Relaxed point defects in Sr4Ti3O10 (I4/mmm)

Each is one defect in a periodic cell, named by the atoms that it adds and removes. Nearby atoms may have rearranged, and its site needn't be the most stable one. Unless it was free, the lattice is the bulk crystal's, which may come from another functional.

One interstitial Ni atom (NiO50Sr20Ti15, charge +2), loosely relaxed in r2SCAN:
86
Lattice="7.8094 3.9047 0 3.9047 -7.8094 0 1.9523 1.9523 -14.0729" pbc="T T T"
O 5.859 -0.027 -14.062
O 11.69 1.929 -14.054
O 9.772 3.914 -14.055
O 3.938 1.955 -14.039
O 7.815 1.943 -13.949
Sr 7.809 -3.961 -12.168
Sr 7.785 -0.507 -12.161
Sr 3.901 0 -12.165
Sr 11.697 0.056 -12.164
Sr 7.817 4.407 -12.159
O 5.866 -5.78 -12.126
O 5.844 -2.039 -12.126
O 9.764 -1.947 -12.121
O 9.679 1.927 -12.11
O 5.96 1.961 -12.11
Ni 7.818 1.952 -12.095
O 3.883 -1.968 -10.19
O 5.852 -0.018 -10.181
O 3.93 1.961 -10.201
O 7.814 1.952 -10.234
O 9.773 3.917 -10.183
Ti 5.865 -5.838 -10.113
O 5.86 -3.908 -10.113
O 9.781 -3.903 -10.139
Ti 5.84 -1.971 -10.113
O 7.805 -1.985 -10.136
Ti 9.758 -1.952 -10.073
O 11.723 -1.925 -10.132
O 9.747 -0.004 -10.122
Ti 5.815 1.955 -10.084
Ti 9.802 1.953 -10.078
Sr 3.916 -3.919 -8.356
Sr 7.797 -3.895 -8.36
Sr 3.912 0.001 -8.367
Sr 7.784 -0.01 -8.374
Sr 7.822 3.914 -8.373
O 5.905 -5.873 -8.186
O 5.818 -1.951 -8.185
O 9.759 -1.961 -8.164
O 5.902 1.934 -8.193
O 9.724 1.978 -8.188
O 3.887 -3.908 -5.9
O 7.815 -3.907 -5.902
O 3.899 -0.004 -5.91
O 7.818 -0.01 -5.907
O 7.821 3.908 -5.903
Sr 5.853 -5.86 -5.713
Sr 5.852 -1.956 -5.719
Sr 9.767 -1.951 -5.702
Sr 5.865 1.957 -5.716
Sr 9.755 1.952 -5.708
Ti 3.896 -3.905 -3.979
Ti 7.807 -3.905 -3.987
Ti 3.911 0.001 -4.004
Ti 7.801 -0.003 -4.004
Ti 7.816 3.905 -3.981
O 3.905 -5.86 -3.913
O 5.851 -3.906 -3.918
O 9.768 -3.909 -3.912
O 3.905 -1.953 -3.929
O 7.806 -1.954 -3.912
O 1.967 -0.003 -3.91
O 5.857 -0.002 -3.946
O 9.747 -0.001 -3.9
O 3.907 1.947 -3.925
O 7.811 1.947 -3.935
Sr 5.849 -5.842 -1.987
O 3.873 -3.893 -1.971
O 7.809 -3.916 -1.982
Sr 5.846 -1.967 -1.972
Sr 9.761 -1.967 -1.989
Sr 1.95 -1.947 -1.993
Sr 5.86 1.973 -1.978
O 7.854 3.88 -1.97
O 3.968 -0.021 -1.946
O 7.746 0.022 -1.945
Ti 3.911 -7.785 -0.066
O 3.915 -5.863 -0.075
O 5.854 -3.961 -0.05
Ti 3.881 -3.92 -0.067
Ti 7.799 -3.9 -0.094
O 9.774 -3.86 -0.055
Ti 3.87 0.006 -0.083
Ti 7.836 0.007 -0.085
O 7.786 -1.965 -0.039
O 3.941 1.949 -0.025

One interstitial Ni atom (NiO50Sr20Ti15, charge +4, atomic moments summing to 1.8 μB), loosely relaxed in r2SCAN:
86
Lattice="7.8094 3.9047 0 3.9047 -7.8094 0 1.9523 1.9523 -14.0729" pbc="T T T"
O 9.616 3.913 -14.071
O 5.859 -1.951 -12.152
O 5.826 -5.882 -12.141
O 9.798 -1.971 -12.143
Sr 3.883 -0.015 -12.05
O 5.887 1.98 -12.146
O 9.728 1.971 -12.138
Sr 7.828 -3.886 -12.049
Sr 7.799 0.014 -12.046
Sr 11.725 -0.01 -12.043
Sr 7.814 3.908 -11.599
O 5.872 -3.901 -10.195
O 3.903 -1.967 -10.186
O 7.813 -1.937 -10.187
O 5.841 0.001 -10.199
O 9.761 0 -10.184
O 3.905 1.955 -10.194
Ti 5.882 -5.828 -10.065
O 9.751 -3.902 -10.11
Ti 5.856 -1.949 -10.125
Ti 9.742 -1.93 -10.063
O 11.72 -1.936 -10.105
Ti 5.834 1.93 -10.075
O 7.805 1.94 -10.105
Ti 9.784 1.928 -10.068
O 9.777 3.904 -10.102
Sr 7.802 -3.884 -8.362
Sr 3.909 -0.012 -8.357
Sr 7.796 -0.013 -8.358
Sr 3.917 -3.903 -8.343
Sr 7.819 3.917 -8.287
O 5.895 -5.816 -8.176
O 5.85 -1.953 -8.214
O 9.738 -1.922 -8.175
O 5.826 1.922 -8.184
O 9.786 1.917 -8.175
O 3.912 -3.901 -5.866
O 7.782 -3.87 -5.902
O 3.871 -0.036 -5.903
O 7.835 -0.027 -5.901
O 7.842 3.937 -5.894
Sr 5.848 1.947 -5.788
Sr 5.851 -5.846 -5.723
Sr 5.846 -1.949 -5.736
Sr 9.776 -1.941 -5.722
Sr 9.774 1.94 -5.716
Ti 3.908 -3.904 -3.955
Ti 7.788 -3.877 -4.009
O 9.768 -3.888 -3.972
Ti 3.881 -0.027 -4.013
O 5.852 -0.013 -3.972
Ti 7.83 -0.019 -4.013
O 3.89 1.955 -3.976
O 7.822 1.951 -3.969
Ti 7.833 3.931 -4.004
O 3.921 -5.855 -3.88
O 5.861 -3.888 -3.893
O 3.892 -1.954 -3.884
O 7.811 -1.949 -3.895
O 1.953 0.001 -3.884
O 9.76 -0.013 -3.894
Sr 5.854 1.955 -2.479
Sr 5.879 -5.838 -2.027
Sr 1.935 -1.968 -2.03
Sr 9.773 -1.963 -2.032
Sr 5.848 -1.939 -2.036
O 3.904 -3.905 -1.928
O 7.846 -3.922 -1.94
O 3.935 0.026 -1.938
O 7.777 0.021 -1.934
O 7.78 3.878 -1.933
Ti 3.965 -7.708 -0.001
O 3.766 -5.865 -0.001
O 9.753 -4.072 -0.004
O 5.864 -4.046 -0.004
Ti 3.906 -3.903 -0.004
Ti 7.704 -3.85 -0.001
O 1.947 -3.762 -0.001
O 7.811 -1.952 -0.003
O 4.045 -1.943 -0.004
Ti 3.844 -0.099 -0.005
Ti 7.916 -0.053 -0.004
O 1.953 0 -0.003
O 5.868 0.165 -0.002
O 4.052 1.944 -0.009
Ni 5.858 1.951 -0.003

One interstitial Ni atom (NiO50Sr20Ti15), loosely relaxed in r2SCAN:
86
Lattice="7.8094 3.9047 0 3.9047 -7.8094 0 1.9523 1.9523 -14.0729" pbc="T T T"
O 11.711 -1.946 -14.05
O 5.858 -0.002 -14.068
Ti 5.856 1.949 -14.059
Ti 9.761 1.954 -14.053
O 9.757 3.904 -14.057
O 7.812 -1.961 -14.045
O 7.809 1.947 -13.994
O 5.864 3.9 -14.047
Sr 7.815 -3.912 -12.159
Sr 7.795 -0.037 -12.15
Sr 11.71 0.003 -12.157
O 5.897 -5.866 -12.12
O 5.817 -1.944 -12.12
O 9.763 -1.946 -12.111
Sr 3.906 -0.002 -12.149
O 5.722 1.932 -12.138
O 9.893 1.951 -12.141
Sr 7.817 3.94 -12.148
O 7.81 1.951 -10.462
Ti 5.896 -5.841 -10.178
O 5.859 -3.908 -10.214
O 9.815 -3.906 -10.159
Ti 5.815 -1.972 -10.181
O 7.809 -2.04 -10.194
Ti 9.76 -1.95 -10.205
O 11.714 -1.87 -10.194
O 9.707 -0.002 -10.155
Ti 5.912 1.95 -10.157
Ti 9.707 1.952 -10.152
O 3.898 -1.945 -10.123
O 5.896 -0.027 -10.136
O 3.911 1.94 -10.119
O 9.724 3.925 -10.14
Ni 7.814 1.949 -8.468
Sr 7.814 -3.965 -8.387
Sr 3.899 -3.845 -8.387
Sr 3.904 -0.004 -8.388
O 5.874 -5.773 -8.165
O 5.835 -2.042 -8.162
O 9.762 -1.955 -8.154
Sr 7.784 -0.496 -8.237
O 5.899 1.939 -8.163
O 9.725 1.961 -8.161
Sr 7.829 4.393 -8.243
O 3.885 -3.928 -5.875
O 7.824 -3.886 -5.883
O 3.893 -0.004 -5.895
O 7.806 -0.163 -5.826
O 7.828 4.061 -5.831
Sr 5.885 -5.835 -5.674
Sr 5.83 -1.979 -5.673
Sr 5.897 1.942 -5.72
Sr 9.725 1.951 -5.715
Sr 9.761 -1.947 -5.636
Ti 7.82 -3.91 -3.951
O 7.811 1.95 -3.978
Ti 3.898 -3.905 -3.934
O 5.862 -3.906 -3.917
O 9.762 -3.918 -3.9
O 3.902 -1.952 -3.909
O 1.952 -0.001 -3.872
Ti 3.905 -0.002 -3.943
O 5.853 -0.004 -3.912
Ti 7.8 -0.017 -3.912
O 9.76 0.004 -3.864
O 3.906 1.946 -3.913
Ti 7.814 3.917 -3.926
O 3.903 -5.84 -3.822
O 7.816 -1.979 -3.815
Sr 5.868 -5.86 -1.93
O 7.806 -3.954 -1.936
O 3.949 -3.871 -1.945
Sr 1.957 -1.952 -1.935
Sr 9.757 -1.953 -1.92
Sr 5.851 -1.947 -1.923
O 3.941 0.003 -1.95
O 7.765 0.032 -1.944
Sr 5.854 1.939 -1.931
O 7.773 3.87 -1.948
O 1.938 -0.001 -0.069
O 9.774 -0.004 -0.071
O 3.905 -5.86 -0.007
Ti 3.898 -3.905 -0.029
Ti 7.808 -3.91 -0.034
O 7.806 -1.957 -0.016
Ti 0.008 -0.005 -0.022

One interstitial Ni atom (NiO50Sr20Ti15, charge +1, atomic moments summing to 1 μB), loosely relaxed in r2SCAN:
86
Lattice="7.8094 3.9047 0 3.9047 -7.8094 0 1.9523 1.9523 -14.0729" pbc="T T T"
O 11.71 1.946 -14.069
O 3.912 1.956 -14.071
O 5.874 -0.018 -14.034
O 9.747 3.919 -14.034
Sr 7.824 -3.969 -12.153
Sr 11.708 0.06 -12.152
Ni 7.808 1.95 -12.161
O 5.876 -5.77 -12.106
O 5.843 -2.042 -12.106
O 9.765 -1.955 -12.112
Sr 7.792 -0.5 -12.128
Sr 3.908 -0.003 -12.149
O 9.793 1.935 -12.114
O 5.825 1.967 -12.113
Sr 7.836 4.399 -12.127
O 5.863 -0.016 -10.18
O 9.76 3.918 -10.18
Ti 5.887 -5.838 -10.094
O 5.859 -3.906 -10.08
O 9.787 -3.904 -10.129
O 3.894 -1.964 -10.148
Ti 5.836 -1.977 -10.093
O 7.807 -1.991 -10.12
Ti 9.765 -1.954 -10.07
O 11.719 -1.916 -10.12
O 9.738 -0.004 -10.131
Ti 5.85 1.948 -10.095
O 3.918 1.961 -10.146
O 7.811 1.951 -10.147
Ti 9.777 1.952 -10.096
Sr 3.911 -0.003 -8.356
Sr 7.793 -0.007 -8.359
Sr 7.827 3.908 -8.362
Sr 3.905 -3.908 -8.348
Sr 7.819 -3.907 -8.349
O 5.881 -5.886 -8.163
O 9.76 -1.951 -8.158
O 5.839 -1.93 -8.162
O 5.87 1.925 -8.176
O 9.753 1.977 -8.177
O 3.913 -3.917 -5.896
O 7.813 -3.907 -5.894
O 3.923 0.005 -5.89
O 7.795 -0.008 -5.892
O 7.804 3.911 -5.899
Sr 5.863 -5.859 -5.699
Sr 9.766 -1.952 -5.695
Sr 5.858 -1.946 -5.696
Sr 5.863 1.943 -5.698
Sr 9.763 1.949 -5.7
Ti 3.908 -3.906 -3.97
Ti 7.813 -3.908 -3.974
Ti 3.91 -0.003 -3.956
Ti 7.814 -0.001 -3.957
Ti 7.814 3.902 -3.972
O 3.907 -5.859 -3.898
O 5.859 -3.906 -3.907
O 9.763 -3.906 -3.909
O 3.907 -1.954 -3.927
O 7.812 -1.954 -3.905
O 1.953 -0.003 -3.931
O 5.859 -0.001 -3.884
O 9.765 -0.001 -3.928
O 3.907 1.949 -3.904
O 7.811 1.95 -3.929
Sr 5.866 -5.858 -1.963
O 3.888 -3.877 -1.963
O 7.811 -3.906 -1.969
Sr 1.956 -1.955 -1.961
Sr 9.761 -1.958 -1.963
O 3.873 -0.027 -1.955
O 7.844 0.023 -1.955
O 7.828 3.873 -1.964
Sr 5.852 -1.963 -1.945
Sr 5.871 1.957 -1.946
O 3.905 -5.859 -0.069
Ti 3.882 -3.93 -0.052
Ti 7.813 -3.908 -0.075
Ti 0.032 0.018 -0.053
O 5.859 -0.001 -0.077
O 5.857 -3.963 -0.028
O 9.764 -3.85 -0.026
O 7.776 -1.953 -0.014
Ti 3.904 -0.007 -0.032
Ti 7.819 0 -0.032
O 3.941 1.949 -0.015

One interstitial Ni atom (NiO50Sr20Ti15, charge +3, atomic moments summing to 0.9 μB), relaxed in r2SCAN:
86
Lattice="7.8094 3.9047 0 3.9047 -7.8094 0 1.9523 1.9523 -14.0729" pbc="T T T"
O 9.734 0 -14.071
O 5.896 3.896 -14.067
O 5.856 -0.011 -14.023
O 11.681 1.936 -14.013
O 3.945 1.961 -14.013
O 9.77 3.906 -14.023
O 7.813 1.946 -13.927
Sr 7.801 -3.954 -12.157
Sr 7.795 -0.547 -12.158
Sr 3.906 0 -12.157
Sr 11.724 0.047 -12.157
Sr 7.826 4.446 -12.158
O 5.872 -5.775 -12.109
O 5.848 -2.042 -12.109
O 9.764 -1.954 -12.107
Ni 7.812 1.948 -12.084
O 9.586 1.931 -12.093
O 6.039 1.965 -12.093
O 3.876 -1.966 -10.194
O 5.85 -0.004 -10.181
O 7.813 1.95 -10.228
O 3.939 1.961 -10.193
O 9.776 3.904 -10.181
Ti 5.871 -5.839 -10.107
O 5.859 -3.907 -10.101
O 9.78 -3.915 -10.134
Ti 5.846 -1.973 -10.106
O 7.804 -1.985 -10.123
Ti 9.764 -1.954 -10.073
O 11.725 -1.925 -10.124
O 9.75 0.004 -10.13
Ti 5.809 1.955 -10.017
Ti 9.815 1.95 -10.017
Sr 3.909 0.001 -8.355
Sr 7.796 -0.033 -8.369
Sr 7.828 3.936 -8.361
Sr 3.928 -3.934 -8.345
Sr 7.789 -3.881 -8.347
O 5.907 -5.878 -8.18
O 9.765 -1.958 -8.163
O 5.81 -1.938 -8.18
O 5.908 1.929 -8.162
O 9.719 1.975 -8.162
O 3.894 -3.917 -5.886
O 7.813 -3.905 -5.891
O 3.901 0.002 -5.905
O 7.818 -0.015 -5.907
O 7.826 3.917 -5.889
Sr 5.858 -5.856 -5.696
Sr 5.849 -1.966 -5.701
Sr 9.774 -1.957 -5.689
Sr 9.757 1.949 -5.684
Sr 5.871 1.966 -5.685
Ti 3.898 -3.905 -3.974
Ti 7.81 -3.905 -3.983
Ti 3.916 0.002 -4.012
Ti 7.804 -0.008 -4.015
Ti 7.822 3.904 -3.975
O 3.908 -5.859 -3.885
O 5.853 -3.906 -3.894
O 9.771 -3.907 -3.895
O 3.904 -1.951 -3.919
O 7.808 -1.953 -3.902
O 1.971 -0.001 -3.896
O 5.86 -0.002 -3.939
O 9.749 -0.002 -3.894
O 3.911 1.948 -3.907
O 7.814 1.947 -3.922
Sr 5.847 -5.834 -1.989
O 7.812 -3.91 -1.963
Sr 1.954 -1.952 -1.999
Sr 5.851 -1.983 -1.98
Sr 9.775 -1.976 -1.988
Sr 5.866 1.983 -1.979
O 3.859 -3.877 -1.947
O 3.975 -0.021 -1.943
O 7.745 0.018 -1.943
O 7.861 3.869 -1.948
Ti 3.92 -7.786 -0.058
O 3.909 -5.861 -0.06
Ti 3.889 -3.925 -0.058
Ti 7.809 -3.903 -0.088
Ti 3.864 0.001 -0.117
Ti 7.852 0.003 -0.117
O 5.851 -3.964 -0.043
O 9.775 -3.852 -0.043
